Relaxed surfaces of Sn3Ga16Zn5As23Sb (P1)

Miller indices refer to the conventional cell with roughly a = 8.1 Å, b = 5.7 Å, c = 24.3 Å, alpha = 90.0°, beta = 90.2°, gamma = 90.0°. A slab's termination, or an adsorbate's site, needn't be the most stable one. Unless it was free, the lattice is the bulk crystal's, which may come from another functional.

A (100) slab (46 As, 32 Ga, 2 Sb, 6 Sn and 10 Zn atoms), relaxed in r2SCAN with the first 48 atoms held:
96
Lattice="5.7352 0 0 0.0099 24.2561 0 0 0 28.5968" pbc="T T F"
As 4.213 0.02 11.213
Zn 2.855 2.043 11.301
Ga 2.888 6.134 11.348
As 4.291 8.164 11.316
Ga 2.875 10.195 11.305
As 4.32 12.177 11.299
Ga 2.897 14.179 11.296
As 4.338 16.156 11.296
Zn 2.874 18.102 11.331
Ga 2.872 22.209 11.296
As 4.214 4.064 11.399
As 4.216 20.151 11.384
Ga 0.083 8.179 13.249
Sn 5.734 0.003 13.327
As 1.492 2.148 13.317
Ga 0.005 4.125 13.325
As 1.425 6.127 13.315
As 1.467 10.192 13.313
Ga 0.005 12.17 13.32
As 1.475 14.157 13.324
Ga 0.008 16.146 13.315
As 1.435 18.143 13.299
Ga 0.016 20.141 13.317
As 1.502 22.122 13.34
As 4.218 4.109 15.271
Zn 2.775 6.076 15.323
As 4.318 16.152 15.341
Ga 2.838 18.132 15.307
As 4.226 20.185 15.256
Ga 2.861 2.044 15.36
Sb 4.294 8.176 15.359
Zn 2.781 10.297 15.362
As 4.352 12.166 15.357
Ga 2.889 14.149 15.352
Zn 2.871 22.207 15.353
As 4.226 24.241 15.443
Ga 5.728 0.012 17.386
As 1.489 1.977 17.403
Sn 5.728 4.12 17.401
As 1.53 6.229 17.41
As 1.466 10.207 17.412
Ga 5.739 12.18 17.394
As 1.475 14.162 17.381
Ga 5.724 16.136 17.381
As 1.531 18.061 17.397
Sn 5.736 20.17 17.382
As 1.501 22.313 17.366
Ga 0.063 8.21 17.482
As 4.378 3.876 6.934
As 4.368 20.165 6.947
As 4.532 12.348 7.036
As 4.483 24.198 7.028
As 4.465 16.218 7.069
Sb 3.996 8.162 7.217
Zn 3.149 5.767 7.617
Zn 3.259 22.208 7.619
Ga 3.241 1.864 7.698
Zn 3.154 10.565 7.688
Ga 3.229 18.182 7.712
Ga 3.274 14.253 7.752
Sn 5.68 4.045 9.201
Ga 5.677 8.179 9.246
Ga 5.679 12.197 9.199
Ga 5.677 16.146 9.223
Sn 5.684 20.206 9.194
Ga 5.654 24.214 9.166
As 1.441 1.907 9.317
As 1.465 6.21 9.298
As 1.405 10.169 9.316
As 1.433 14.172 9.315
As 1.458 18.08 9.334
As 1.494 22.313 9.252
As 4.186 0.062 19.336
As 4.27 8.176 19.437
As 4.282 12.18 19.383
As 4.284 16.201 19.371
Ga 2.874 22.229 19.442
Zn 2.764 2.068 19.525
As 4.188 4.078 19.539
Ga 2.851 6.163 19.521
Ga 2.825 10.194 19.478
Ga 2.872 14.196 19.456
As 4.2 20.159 19.511
Zn 2.776 18.127 19.56
Ga 0.41 12.196 20.933
Ga 0.385 16.185 20.941
Ga 0.379 4.168 21.011
Ga 0.392 8.186 20.982
Ga 0.399 20.131 20.988
Sn 0.373 0.048 21.053
As 1.588 10.188 21.628
As 1.613 14.189 21.587
As 1.678 22.145 21.646
As 1.583 6.166 21.65
As 1.531 18.163 21.71
As 1.586 2.183 21.756
